Relaxed surfaces of TiVO4 (C2221)

Miller indices refer to the conventional cell with roughly a = 5.4 Å, b = 9.7 Å, c = 5.4 Å. A slab's termination, or an adsorbate's site, needn't be the most stable one. Unless it was free, the lattice is the bulk crystal's, which may come from another functional.

A (101) slab (32 O, 8 Ti and 8 V atoms, net moment 8 μB), relaxed in r2SCAN+U:
48
Lattice="7.4945 0 0 0 9.6071 0 0 0 20.4659" pbc="T T F"
O 2.798 9.176 5.935
O 6.545 9.175 5.933
O 2.812 5.527 6.079
O 6.546 5.53 6.076
O 0.931 1.854 6.163
O 4.674 1.857 6.163
O 0.926 7.622 6.214
O 4.672 7.623 6.237
V 2.794 7.193 6.431
V 6.547 7.194 6.43
Ti 0.925 9.558 6.36
Ti 4.672 9.554 6.362
V 0.93 2.429 7.792
V 4.678 2.43 7.788
O 0.93 4.37 7.816
O 4.678 4.373 7.82
Ti 2.806 4.812 7.899
Ti 6.554 4.813 7.899
O 2.803 2.853 7.958
O 6.549 2.851 7.952
O 0.925 0.267 8.098
O 4.675 0.273 8.098
O 2.778 6.799 8.198
O 6.56 6.798 8.197
O 0.923 2.001 9.765
O 4.674 1.997 9.768
O 2.807 5.069 9.865
O 6.549 5.066 9.865
O 0.926 7.662 10.017
O 4.673 7.66 9.992
Ti 0.928 0.013 10.069
Ti 4.675 0.018 10.064
O 2.801 9.179 10.145
O 6.545 9.178 10.146
V 2.801 7.238 10.17
V 6.544 7.239 10.168
V 0.925 2.396 11.531
V 4.673 2.392 11.537
Ti 2.804 4.755 11.601
Ti 6.548 4.755 11.601
O 2.801 2.822 11.74
O 6.549 2.821 11.744
O 2.806 6.663 11.797
O 6.539 6.662 11.795
O 0.93 0.729 11.885
O 4.676 0.728 11.889
O 0.928 4.375 12.027
O 4.676 4.374 12.033

A (101) slab with H2O added as an adsorbate (2 H, 33 O, 8 Ti and 8 V atoms, net moment 8 μB), relaxed in r2SCAN+U with the first 12 atoms held:
51
Lattice="7.4945 0 0 0 9.6071 0 0 0 20.4659" pbc="T T F"
O 2.798 9.176 5.935
O 6.545 9.175 5.933
O 2.812 5.527 6.079
O 6.546 5.53 6.076
O 0.931 1.854 6.163
O 4.674 1.857 6.163
O 0.926 7.622 6.214
O 4.672 7.623 6.237
V 2.794 7.193 6.431
V 6.547 7.194 6.43
Ti 0.925 9.558 6.36
Ti 4.672 9.554 6.362
V 0.932 2.439 7.788
V 4.672 2.438 7.785
O 0.934 4.379 7.835
O 4.671 4.378 7.825
O 6.549 2.862 7.935
Ti 6.55 4.814 7.89
O 2.802 2.858 7.975
Ti 2.806 4.831 7.952
O 0.918 0.266 8.097
O 4.679 0.272 8.098
O 2.782 6.811 8.202
O 6.554 6.806 8.198
O 0.902 1.999 9.756
O 4.696 2 9.763
O 2.827 5.102 9.915
O 6.528 5.07 9.851
O 0.92 7.662 10.011
O 4.673 7.661 10.003
Ti 0.927 0.009 10.058
Ti 4.67 0.016 10.055
O 2.799 9.189 10.123
V 2.799 7.237 10.168
V 6.542 7.24 10.168
O 6.543 9.176 10.161
V 0.927 2.397 11.516
V 4.677 2.393 11.527
Ti 6.548 4.747 11.58
O 2.802 2.84 11.724
O 6.551 2.806 11.737
Ti 2.797 4.763 11.696
O 2.787 6.717 11.806
O 6.542 6.651 11.8
O 0.951 0.732 11.88
O 4.654 0.731 11.89
O 0.907 4.373 11.998
O 4.7 4.361 12.066
O 2.825 5.122 13.946
H 2.587 6.059 13.967
H 3.761 5.093 14.176

A (101) slab with H2O added as an adsorbate (2 H, 33 O, 8 Ti and 8 V atoms, net moment 8 μB), relaxed in r2SCAN+U with the first 12 atoms held:
51
Lattice="7.4945 0 0 0 9.6071 0 0 0 20.4659" pbc="T T F"
O 2.798 9.176 5.935
O 6.545 9.175 5.933
O 2.812 5.527 6.079
O 6.546 5.53 6.076
O 0.931 1.854 6.163
O 4.674 1.857 6.163
O 0.926 7.622 6.214
O 4.672 7.623 6.237
V 2.794 7.193 6.431
V 6.547 7.194 6.43
Ti 0.925 9.558 6.36
Ti 4.672 9.554 6.362
V 0.927 2.423 7.791
V 4.674 2.412 7.808
O 0.926 4.358 7.794
O 4.677 4.359 7.814
O 2.801 2.842 7.949
Ti 2.806 4.798 7.885
Ti 6.549 4.803 7.887
O 6.548 2.836 7.983
O 0.928 0.267 8.097
O 4.675 0.284 8.095
O 2.782 6.788 8.198
O 6.558 6.792 8.192
O 0.966 1.999 9.775
O 4.628 1.991 9.832
O 2.791 5.03 9.846
O 6.559 5.063 9.843
O 0.928 7.646 10.015
O 4.674 7.637 9.995
Ti 4.677 0.017 10.061
O 2.804 9.152 10.135
O 6.549 9.161 10.118
Ti 0.929 9.599 10.072
V 2.806 7.223 10.157
V 6.544 7.223 10.163
V 0.93 2.389 11.524
Ti 2.81 4.735 11.577
Ti 6.535 4.728 11.572
V 4.671 2.331 11.664
O 6.554 2.793 11.754
O 2.799 6.625 11.789
O 6.548 6.635 11.79
O 4.7 0.616 11.886
O 0.922 0.702 11.875
O 2.794 2.791 11.885
O 0.924 4.351 11.997
O 4.674 4.381 11.965
O 4.699 2.279 13.914
H 5.038 1.385 14.05
H 3.763 2.223 14.138

A (101) slab with H2O added as an adsorbate (2 H, 33 O, 8 Ti and 8 V atoms, net moment 8 μB), relaxed in r2SCAN+U with the first 12 atoms held:
51
Lattice="7.4945 0 0 0 9.6071 0 0 0 20.4659" pbc="T T F"
O 2.798 9.176 5.935
O 6.545 9.175 5.933
O 2.812 5.527 6.079
O 6.546 5.53 6.076
O 0.931 1.854 6.163
O 4.674 1.857 6.163
O 0.926 7.622 6.214
O 4.672 7.623 6.237
V 2.794 7.193 6.431
V 6.547 7.194 6.43
Ti 0.925 9.558 6.36
Ti 4.672 9.554 6.362
V 0.929 2.45 7.781
V 4.676 2.448 7.779
O 6.551 2.882 7.916
O 0.94 4.398 7.86
O 4.669 4.397 7.855
Ti 6.552 4.829 7.915
O 2.803 2.883 8
O 0.914 0.256 8.092
O 4.685 0.262 8.093
Ti 2.808 4.828 8.053
O 6.555 6.839 8.209
O 2.788 6.899 8.179
O 0.893 1.992 9.731
O 4.708 1.995 9.734
O 6.541 5.093 9.859
O 2.823 5.247 9.969
V 2.81 7.134 10.046
Ti 0.961 0.026 10.057
Ti 4.642 0.034 10.058
O 0.989 7.636 10.093
O 4.611 7.634 10.082
O 6.546 9.144 10.138
O 2.802 9.281 10.094
V 6.552 7.247 10.181
V 0.927 2.421 11.49
V 4.665 2.428 11.493
Ti 6.541 4.746 11.601
O 6.544 2.812 11.659
O 2.796 2.884 11.65
O 6.545 6.67 11.805
O 0.952 0.764 11.876
O 4.645 0.77 11.878
O 2.793 6.73 11.97
O 0.873 4.355 12.057
O 4.723 4.355 12.08
Ti 2.782 4.748 12.115
H 2.67 7.342 12.701
O 2.789 4.839 13.94
H 3.599 5.016 14.425

A (101) slab with H2O added as an adsorbate (2 H, 33 O, 8 Ti and 8 V atoms, net moment 8 μB), relaxed in r2SCAN+U with the first 12 atoms held:
51
Lattice="7.4945 0 0 0 9.6071 0 0 0 20.4659" pbc="T T F"
O 2.798 9.176 5.935
O 6.545 9.175 5.933
O 2.812 5.527 6.079
O 6.546 5.53 6.076
O 0.931 1.854 6.163
O 4.674 1.857 6.163
O 0.926 7.622 6.214
O 4.672 7.623 6.237
V 2.794 7.193 6.431
V 6.547 7.194 6.43
Ti 0.925 9.558 6.36
Ti 4.672 9.554 6.362
V 0.93 2.448 7.783
V 4.676 2.447 7.78
O 6.551 2.879 7.922
O 0.94 4.396 7.86
O 4.669 4.395 7.855
Ti 6.552 4.827 7.916
O 2.803 2.883 7.992
O 0.912 0.254 8.092
O 4.688 0.262 8.093
Ti 2.808 4.827 8.052
O 6.553 6.84 8.208
O 2.788 6.899 8.178
O 0.91 1.996 9.732
O 4.69 1.998 9.735
O 6.543 5.094 9.856
O 2.823 5.246 9.965
V 2.813 7.129 10.044
Ti 0.962 0.025 10.059
Ti 4.642 0.036 10.061
O 0.989 7.639 10.088
O 4.611 7.635 10.08
O 6.546 9.148 10.135
O 2.803 9.282 10.104
V 6.553 7.249 10.178
V 0.932 2.422 11.491
V 4.666 2.429 11.495
O 6.547 2.817 11.647
Ti 6.544 4.75 11.599
O 2.798 2.877 11.681
O 6.546 6.673 11.802
O 0.943 0.763 11.878
O 4.659 0.77 11.88
O 2.788 6.731 11.97
O 0.878 4.362 12.051
O 4.724 4.359 12.077
Ti 2.784 4.748 12.128
H 2.668 7.351 12.693
O 2.787 4.829 13.949
H 3.606 4.917 14.443

A (101) slab (32 O, 8 Ti and 8 V atoms, net moment 8 μB), relaxed in r2SCAN+U with the first 12 atoms held:
48
Lattice="7.4945 0 0 0 9.6071 0 0 0 20.4659" pbc="T T F"
O 2.798 9.176 5.935
O 6.545 9.175 5.933
O 2.812 5.527 6.079
O 6.546 5.53 6.076
O 0.931 1.854 6.163
O 4.674 1.857 6.163
O 0.926 7.622 6.214
O 4.672 7.623 6.237
V 2.794 7.193 6.431
V 6.547 7.194 6.43
Ti 0.925 9.558 6.36
Ti 4.672 9.554 6.362
V 0.928 2.423 7.796
V 4.678 2.426 7.788
O 0.933 4.374 7.829
O 4.677 4.376 7.833
O 2.805 2.863 7.947
Ti 2.804 4.811 7.898
Ti 6.553 4.816 7.915
O 6.55 2.852 7.973
O 0.918 0.259 8.095
O 4.69 0.27 8.095
O 2.779 6.829 8.174
O 6.546 6.815 8.205
O 0.976 1.985 9.763
O 4.62 1.985 9.773
O 6.57 5.073 9.861
O 2.825 5.157 9.885
Ti 4.651 0.04 10.083
V 2.864 7.131 10.119
O 0.994 7.621 10.075
O 4.609 7.586 10.062
O 6.544 9.126 10.108
O 2.819 9.226 10.139
Ti 0.965 9.605 10.082
V 6.593 7.226 10.182
V 0.951 2.39 11.53
V 4.638 2.401 11.546
Ti 6.549 4.724 11.605
O 6.545 2.816 11.687
Ti 2.793 4.838 11.687
O 2.798 2.805 11.802
O 6.55 6.658 11.795
O 0.893 0.717 11.879
O 4.726 0.726 11.886
O 2.753 6.606 11.934
O 0.917 4.355 12.042
O 4.679 4.371 12.043

A (101) slab with NH3 added as an adsorbate (3 H, 1 N, 32 O, 8 Ti and 8 V atoms, net moment 8 μB), relaxed in r2SCAN+U with the first 12 atoms held:
52
Lattice="7.4945 0 0 0 9.6071 0 0 0 20.4659" pbc="T T F"
O 2.798 9.176 5.935
O 6.545 9.175 5.933
O 2.812 5.527 6.079
O 6.546 5.53 6.076
O 0.931 1.854 6.163
O 4.674 1.857 6.163
O 0.926 7.622 6.214
O 4.672 7.623 6.237
V 2.794 7.193 6.431
V 6.547 7.194 6.43
Ti 0.925 9.558 6.36
Ti 4.672 9.554 6.362
V 0.93 2.371 7.812
V 4.663 2.455 7.762
O 0.916 4.348 7.796
O 4.663 4.369 7.818
Ti 2.777 4.848 7.901
Ti 6.553 4.783 7.882
O 2.793 2.836 7.971
O 6.54 2.837 7.993
O 0.854 0.279 8.082
O 4.844 0.326 8.09
O 2.853 6.785 8.188
O 6.435 6.792 8.201
O 2.843 9.263 9.721
O 4.613 2.099 9.787
O 6.593 5.023 9.84
O 0.972 1.896 9.89
O 2.659 5.074 9.86
O 0.918 7.541 9.864
Ti 4.638 9.461 9.927
V 6.589 7.19 10.113
O 4.615 7.61 10.126
O 6.573 9.1 10.169
Ti 0.964 9.565 10.247
V 2.723 7.247 10.374
V 4.595 2.475 11.417
Ti 2.697 4.661 11.57
Ti 6.5 4.741 11.572
V 0.823 2.371 11.662
O 6.416 2.802 11.84
O 4.603 4.349 11.849
O 6.566 6.629 11.779
N 2.006 8.578 11.752
O 4.685 0.556 11.87
O 2.755 2.675 11.913
O 2.833 6.399 11.999
O 0.527 0.8 12.128
O 0.832 4.31 12.067
H 5.56 0.325 12.219
H 2.714 9.13 12.23
H 1.437 8.113 12.453

A (101) slab with NH3 added as an adsorbate (3 H, 1 N, 32 O, 8 Ti and 8 V atoms, net moment 8 μB), relaxed in r2SCAN+U with the first 12 atoms held:
52
Lattice="7.4945 0 0 0 9.6071 0 0 0 20.4659" pbc="T T F"
O 2.798 9.176 5.935
O 6.545 9.175 5.933
O 2.812 5.527 6.079
O 6.546 5.53 6.076
O 0.931 1.854 6.163
O 4.674 1.857 6.163
O 0.926 7.622 6.214
O 4.672 7.623 6.237
V 2.794 7.193 6.431
V 6.547 7.194 6.43
Ti 0.925 9.558 6.36
Ti 4.672 9.554 6.362
V 0.928 2.443 7.769
V 4.677 2.443 7.767
O 0.935 4.39 7.796
O 4.672 4.391 7.801
O 6.55 2.858 7.937
Ti 6.551 4.817 7.912
O 2.803 2.884 7.977
Ti 2.804 4.821 8.022
O 0.922 0.301 8.075
O 4.677 0.306 8.076
O 2.785 6.99 8.05
O 6.554 6.796 8.207
O 0.925 2.102 9.765
O 4.681 2.102 9.767
O 6.551 5.035 9.849
O 2.803 5.169 9.85
O 6.549 8.951 9.866
O 2.802 9.249 10.029
Ti 0.945 9.42 10.077
Ti 4.659 9.422 10.073
V 6.548 7.125 10.253
O 0.985 7.538 10.363
O 4.616 7.538 10.356
V 2.803 7.337 11.044
V 0.904 2.316 11.436
V 4.699 2.315 11.437
Ti 2.802 4.545 11.579
Ti 6.55 4.614 11.59
O 0.782 0.506 11.747
O 4.832 0.506 11.745
O 2.801 2.577 11.889
O 6.55 2.656 11.88
O 0.901 4.203 11.915
O 4.702 4.202 11.913
O 6.545 6.486 11.88
O 2.796 6.068 12.44
N 2.807 8.578 12.764
H 1.994 9.196 12.751
H 3.638 9.171 12.768
H 2.78 7.976 13.577

A (101) slab with NH3 added as an adsorbate (3 H, 1 N, 32 O, 8 Ti and 8 V atoms, net moment 8 μB), relaxed in r2SCAN+U with the first 12 atoms held:
52
Lattice="7.4945 0 0 0 9.6071 0 0 0 20.4659" pbc="T T F"
O 2.798 9.176 5.935
O 6.545 9.175 5.933
O 2.812 5.527 6.079
O 6.546 5.53 6.076
O 0.931 1.854 6.163
O 4.674 1.857 6.163
O 0.926 7.622 6.214
O 4.672 7.623 6.237
V 2.794 7.193 6.431
V 6.547 7.194 6.43
Ti 0.925 9.558 6.36
Ti 4.672 9.554 6.362
V 0.928 2.425 7.768
V 4.675 2.395 7.823
O 4.676 4.35 7.807
O 0.928 4.36 7.778
Ti 2.807 4.791 7.88
Ti 6.545 4.792 7.879
O 2.797 2.831 7.974
O 6.554 2.831 7.973
O 0.925 0.321 8.102
O 4.675 0.286 8.08
O 2.77 6.773 8.196
O 6.567 6.773 8.195
O 4.671 1.972 9.846
O 0.926 2.111 9.81
O 2.801 5.015 9.842
O 6.551 5.013 9.841
O 0.926 7.601 10.045
O 4.673 7.569 10.01
V 2.81 7.192 10.147
V 6.536 7.192 10.146
O 2.804 9.101 10.056
O 6.544 9.1 10.056
Ti 0.927 9.531 10.119
Ti 4.674 9.582 10.084
V 0.924 2.427 11.467
Ti 2.831 4.731 11.575
Ti 6.518 4.73 11.574
V 4.67 2.296 11.704
O 4.68 0.497 11.835
O 0.928 0.629 11.803
O 2.779 6.597 11.795
O 6.568 6.596 11.793
O 2.829 2.733 11.872
O 6.519 2.734 11.87
O 0.927 4.318 11.999
O 4.673 4.445 11.984
N 4.674 2.186 13.906
H 3.857 1.649 14.174
H 5.497 1.658 14.172
H 4.67 3.07 14.4

A (101) slab with NH3 added as an adsorbate (3 H, 1 N, 32 O, 8 Ti and 8 V atoms, net moment 8 μB), relaxed in r2SCAN+U with the first 12 atoms held:
52
Lattice="7.4945 0 0 0 9.6071 0 0 0 20.4659" pbc="T T F"
O 2.798 9.176 5.935
O 6.545 9.175 5.933
O 2.812 5.527 6.079
O 6.546 5.53 6.076
O 0.931 1.854 6.163
O 4.674 1.857 6.163
O 0.926 7.622 6.214
O 4.672 7.623 6.237
V 2.794 7.193 6.431
V 6.547 7.194 6.43
Ti 0.925 9.558 6.36
Ti 4.672 9.554 6.362
V 0.928 2.427 7.767
V 4.675 2.401 7.82
O 4.676 4.346 7.794
O 0.928 4.364 7.791
Ti 2.808 4.795 7.881
Ti 6.546 4.796 7.881
O 2.798 2.832 7.969
O 6.552 2.832 7.967
O 0.925 0.311 8.099
O 4.674 0.282 8.091
O 2.761 6.78 8.196
O 6.576 6.78 8.195
O 0.926 2.11 9.784
O 2.84 5.021 9.838
O 6.513 5.02 9.836
O 4.671 1.966 9.863
Ti 4.675 0.017 10.046
O 4.673 7.604 9.982
O 0.926 7.612 10.067
O 2.82 9.124 10.092
O 6.527 9.124 10.091
Ti 0.927 9.541 10.133
V 2.82 7.202 10.16
V 6.526 7.201 10.159
V 0.926 2.45 11.438
Ti 2.832 4.708 11.567
Ti 6.519 4.707 11.566
O 0.927 0.639 11.794
V 4.671 2.258 11.768
O 2.823 6.595 11.793
O 6.523 6.595 11.792
O 4.678 0.56 11.912
O 2.781 2.754 11.874
O 6.565 2.756 11.872
O 0.927 4.374 11.946
O 4.674 4.358 12.029
N 4.676 2.209 13.967
H 3.849 1.709 14.27
H 5.491 1.686 14.263
H 4.691 3.121 14.407

A (101) slab (32 O, 8 Ti and 8 V atoms, net moment 8 μB), relaxed in r2SCAN+U with the first 12 atoms held:
48
Lattice="7.4945 0 0 0 9.6071 0 0 0 20.4659" pbc="T T F"
O 2.798 9.176 5.935
O 6.545 9.175 5.933
O 2.812 5.527 6.079
O 6.546 5.53 6.076
O 0.931 1.854 6.163
O 4.674 1.857 6.163
O 0.926 7.622 6.214
O 4.672 7.623 6.237
V 2.794 7.193 6.431
V 6.547 7.194 6.43
Ti 0.925 9.558 6.36
Ti 4.672 9.554 6.362
V 0.928 2.435 7.766
V 4.675 2.419 7.798
O 0.928 4.374 7.808
O 4.676 4.362 7.807
Ti 2.806 4.809 7.895
Ti 6.548 4.81 7.894
O 2.799 2.847 7.958
O 6.552 2.846 7.956
O 0.925 0.303 8.095
O 4.674 0.281 8.095
O 2.768 6.786 8.199
O 6.57 6.786 8.198
O 4.671 1.987 9.804
O 0.925 2.089 9.765
O 2.836 5.039 9.863
O 6.517 5.04 9.862
O 4.673 7.62 9.993
O 0.926 7.621 10.063
O 2.821 9.135 10.103
O 6.528 9.135 10.104
Ti 0.927 9.559 10.124
Ti 4.675 9.605 10.059
V 2.813 7.209 10.173
V 6.533 7.209 10.173
V 0.926 2.453 11.428
V 4.672 2.341 11.597
Ti 2.819 4.73 11.6
Ti 6.531 4.729 11.599
O 0.929 0.666 11.782
O 2.788 2.778 11.808
O 6.559 2.779 11.802
O 2.827 6.623 11.804
O 6.519 6.623 11.803
O 4.677 0.672 11.904
O 0.927 4.38 11.967
O 4.674 4.333 12.053
